Relaxed structures from a DFT study of interstitial H in amorphous In-Ga-Zn oxide (In:Ga:Zn = 5:1:6)

They can include metastable forms and reference structures, such as a clean host or a free molecule. Learned potentials proposed many of the starting structures, and made any amorphous part.

A periodic cell (Ga6HIn30O90Zn36, charge -1), relaxed in HSE06:
163
Lattice="12.7649 0 0 0 12.7649 0 0 0 12.7649" pbc="T T T"
O 3.409 0.974 0.05
Zn 3.369 6.809 0.062
Zn 6.884 8.151 0.175
Ga 1.858 0.007 0.327
O 2.981 4.466 0.262
O 7.171 10.155 0.445
Zn 10.204 7.815 0.533
O 9.349 12.474 0.471
O 8.429 6.959 0.588
Zn 5.9 5.029 0.66
Zn 9.081 2.474 0.758
Zn 3.677 2.791 0.817
O 5.6 3.11 0.8
O 5.309 6.931 0.826
O 12.751 4.899 0.918
O 9.606 4.408 1.013
O 11.069 2.083 1.093
O 4.003 10.177 1.394
Ga 11.341 3.886 1.504
O 2.159 6.815 1.619
O 9.994 9.544 1.616
Zn 1.884 4.736 1.815
In 0.112 7.119 1.788
O 0.53 9.356 1.769
O 5.323 0.044 1.884
O 11.725 12.338 1.964
Zn 6.305 1.913 2.113
O 2.051 12.307 2.099
O 8.185 1.593 2.153
In 5.892 10.708 2.174
O 10.822 6.713 2.255
In 8.842 5.831 2.421
Zn 8.799 12.534 2.409
O 6.767 5.517 2.589
Ga 5.783 7.095 2.604
O 3.113 2.55 2.721
In 2.396 10.303 2.756
In 11.758 10.486 2.769
O 6.439 8.778 2.87
Zn 8.479 9.226 2.926
In 3.576 0.546 3.006
In 11.594 1.253 3.171
O 11.641 3.4 3.264
O 7.753 11.1 3.272
Zn 2.656 6.898 3.528
O 2.022 5.023 3.773
O 8.896 4.197 3.941
O 8.735 7.49 3.94
Zn 8.471 2.183 4.043
O 6.513 2.541 3.995
O 4.598 7.03 3.972
O 0.245 7.335 3.959
O 4.321 10.993 4.034
O 9.732 0.635 4.143
O 0.722 10.711 4.089
In 10.872 7.465 4.245
O 2.648 8.749 4.21
Zn 6.827 4.529 4.33
O 10.907 9.566 4.372
H 4.602 5.547 4.479
O 0.282 1.063 4.604
In 3.097 3.286 4.727
Ga 10.568 3.994 4.657
O 4.8 4.621 4.767
In 4.678 8.986 4.792
Zn 0.808 8.928 4.919
O 3.873 1.074 4.954
Zn 0.632 5.315 5.135
O 11.383 5.548 5.075
Zn 7.375 11.039 5.224
Zn 0.514 12.114 5.409
In 5.868 1.698 5.759
O 6.577 9.073 5.784
O 10.762 2.694 5.896
O 1.442 3.513 6
O 7.199 5.677 6.033
In 4.159 11.973 6.039
O 6.22 12.412 5.965
Zn 9.86 12.687 5.96
Zn 12.693 2.227 6.065
In 8.113 7.577 6.06
O 10.22 7.841 6.346
O 8.947 10.878 6.328
In 10.905 9.892 6.481
O 11.617 11.919 6.474
O 7.672 2.463 6.559
O 4.543 2.992 6.738
Zn 5.357 4.856 6.735
O 2.046 11.902 6.658
O 0.314 9.137 6.82
O 4.121 9.854 6.753
Zn 11.175 6.199 6.951
O 0.374 5.774 7.149
Zn 8.008 4.359 7.408
In 3.547 6.556 7.643
In 2.174 9.913 7.621
O 9.825 5.104 7.663
Zn 10.599 3.228 7.759
In 5.921 9.203 7.835
O 9.413 0.109 8.043
O 4.152 0.299 7.993
Zn 0.364 7.499 8.016
O 12.403 2.605 8.1
In 1.215 3.982 8.108
O 8.01 8.739 8.179
Ga 2.26 0.059 8.348
In 7.955 1.531 8.387
O 6.296 4.393 8.427
Zn 11.363 12.317 8.439
O 2.203 7.982 8.53
In 8.539 10.921 8.508
O 10.639 10.363 8.622
In 4.314 2.473 8.714
O 3.012 4.739 8.748
O 5.211 7.491 8.749
O 2.197 1.831 8.938
O 6.412 10.905 8.892
O 9.146 3.043 8.996
O 11.549 7.168 9.183
O 2.613 11.152 9.217
O 0.352 12.614 9.193
Zn 10.04 5.824 9.446
Zn 5.258 12.351 9.43
O 6.238 1.375 9.481
In 6.27 5.614 10.032
Zn 8.124 8.171 10.057
In 11.169 9.006 10.074
In 0.319 1.795 10.18
O 8.29 6.271 10.164
O 0.807 3.854 10.441
Zn 1.071 11.259 10.384
Zn 1.821 7.978 10.456
O 0.418 9.365 10.465
Zn 4.729 7.947 10.582
Zn 10.046 2.924 10.702
O 4.452 3.108 10.663
O 8.372 11.383 10.719
O 11.128 1.35 10.793
In 2.918 4.585 10.892
O 10.616 4.855 11.096
O 4.513 6.039 11.065
O 6.495 8.597 11.066
Zn 6.605 10.566 11.217
O 1.622 6.301 11.306
O 9.579 8.737 11.337
O 4.85 11.492 11.416
In 6.344 2.662 11.478
In 12.569 5.433 11.583
O 3.26 8.504 11.65
Zn 8.273 0.329 11.673
O 8.502 2.273 11.696
O 6.975 4.664 11.812
Zn 8.801 5.425 12.031
O 11.39 10.943 11.98
O 0.598 0.901 12.191
O 1.737 11.096 12.245
O 6.489 0.761 12.259
Zn 3.555 10.252 12.285
O 12.061 7.615 12.605
In 0.127 9.653 12.558
In 9.305 10.498 12.551
In 11.381 0.294 12.653
Ga 4.963 0.03 12.752

A periodic cell (Ga6In30O90Zn36), relaxed in r2SCAN:
162
Lattice="12.7649 0 0 0 12.7649 0 0 0 12.7649" pbc="T T T"
Ga 4.974 0.04 0.009
O 3.402 0.968 0.138
Zn 2.995 6.668 0.196
O 2.928 4.487 0.278
Zn 7.373 8.472 0.278
O 7.273 10.483 0.319
Ga 1.853 12.732 0.375
O 9.391 12.566 0.529
Zn 5.906 4.96 0.639
O 8.52 6.931 0.576
Zn 10.289 7.78 0.575
O 5.591 3.07 0.75
O 5.041 6.733 0.653
Zn 9.059 2.463 0.841
Zn 3.669 2.806 0.798
O 9.587 4.401 1.036
O 0.017 4.873 0.958
O 11.054 2.098 1.16
Ga 11.333 3.91 1.549
O 4.071 10.075 1.479
O 10.084 9.555 1.573
O 0.579 9.309 1.848
O 5.314 0.054 1.915
O 2.135 6.717 1.863
Zn 1.855 4.568 1.966
In 0.123 7.074 1.957
O 11.801 12.339 1.999
Zn 6.255 1.931 2.135
In 5.977 10.717 2.118
O 2.056 12.232 2.141
O 8.12 1.614 2.237
O 6.781 8.691 2.207
O 10.818 6.688 2.308
Ga 5.771 7.181 2.322
O 6.69 5.538 2.47
In 8.803 5.806 2.479
Zn 8.792 12.57 2.471
O 3.021 2.677 2.708
In 11.805 10.484 2.829
In 2.447 10.226 2.868
In 3.502 0.637 2.972
Zn 8.675 9.27 3.001
In 11.579 1.266 3.208
O 11.703 3.428 3.308
O 7.76 11.065 3.297
Zn 2.931 6.706 3.7
O 4.8 7.285 3.811
O 1.965 5.009 3.888
O 6.351 2.727 3.954
O 8.918 4.214 3.955
O 8.695 7.498 3.96
Zn 8.372 2.309 4.112
O 0.151 7.347 4.108
O 4.261 10.958 4.111
O 9.69 0.677 4.153
Zn 6.333 4.748 4.245
O 0.735 10.63 4.191
In 10.819 7.456 4.311
O 10.714 9.61 4.339
O 2.639 8.595 4.38
O 0.31 1.046 4.612
Ga 10.571 3.97 4.681
In 3.114 3.352 4.839
O 3.844 1.093 4.929
In 4.637 9.018 4.92
O 4.537 4.894 5.052
Zn 0.841 8.856 5.054
Zn 0.571 5.333 5.178
O 11.347 5.53 5.152
Zn 7.376 11.061 5.248
Zn 0.517 12.106 5.426
In 5.864 1.704 5.691
O 6.604 9.14 5.768
O 10.758 2.656 5.928
O 7.196 5.662 5.942
Zn 9.848 0.003 5.97
O 6.201 12.422 5.98
Zn 12.679 2.181 6.087
O 1.392 3.477 6.064
In 8.065 7.564 6.062
In 4.122 12.005 6.062
O 7.746 2.425 6.428
O 10.196 7.855 6.407
O 8.927 10.938 6.371
In 10.864 9.922 6.479
O 11.607 11.937 6.462
Zn 5.392 4.777 6.745
O 2.022 11.899 6.701
O 4.549 2.903 6.771
O 0.31 9.117 6.938
O 4.13 9.841 6.876
Zn 11.171 6.216 6.996
Zn 8.055 4.341 7.176
O 0.372 5.78 7.201
O 9.818 5.087 7.665
In 2.157 9.929 7.691
Zn 10.563 3.183 7.793
In 5.968 9.227 7.876
O 9.45 0.183 8.031
O 4.113 0.254 8.046
In 1.147 3.961 8.12
Zn 0.383 7.476 8.094
O 12.353 2.547 8.153
O 5.576 7.199 8.167
O 8.045 8.812 8.25
In 7.925 1.567 8.344
O 6.368 4.298 8.343
Ga 2.214 0.048 8.405
Zn 11.37 12.356 8.426
In 8.568 10.99 8.544
In 3.719 6.551 8.633
O 2.244 7.975 8.628
O 10.672 10.39 8.631
In 4.306 2.398 8.732
O 3.034 4.633 8.682
O 2.173 1.834 8.982
O 9.115 3.051 9.044
O 6.395 10.902 9.021
O 0.336 12.604 9.223
O 11.617 7.116 9.302
O 2.584 11.149 9.303
O 6.216 1.375 9.466
Zn 10.113 5.754 9.455
Zn 5.184 12.328 9.506
In 6.498 5.649 9.848
Zn 8.213 8.227 10.097
In 11.198 9.016 10.068
In 0.294 1.797 10.206
O 8.422 6.329 10.185
O 0.805 3.89 10.432
O 4.523 6.09 10.541
O 0.443 9.358 10.514
Zn 1.022 11.282 10.466
Zn 1.873 8.067 10.584
Zn 10.039 2.925 10.74
O 4.407 3.051 10.701
O 8.469 11.464 10.688
O 11.117 1.359 10.846
In 2.878 4.458 10.922
O 10.637 4.832 11.132
O 6.598 8.591 11.187
Zn 6.638 10.64 11.162
O 1.716 6.288 11.307
In 6.366 2.669 11.435
O 9.632 8.78 11.394
O 4.81 11.48 11.456
In 12.575 5.5 11.636
Zn 5.015 7.665 11.606
Zn 8.307 0.367 11.698
O 6.938 4.72 11.73
O 8.5 2.318 11.764
O 3.263 8.429 11.845
O 11.492 10.995 11.978
Zn 8.826 5.399 12.062
O 6.484 0.745 12.195
O 0.641 0.915 12.216
O 1.76 11.061 12.295
Zn 3.576 10.228 12.368
In 9.426 10.608 12.535
In 0.145 9.626 12.637
In 11.423 0.342 12.717
O 12.149 7.551 12.668
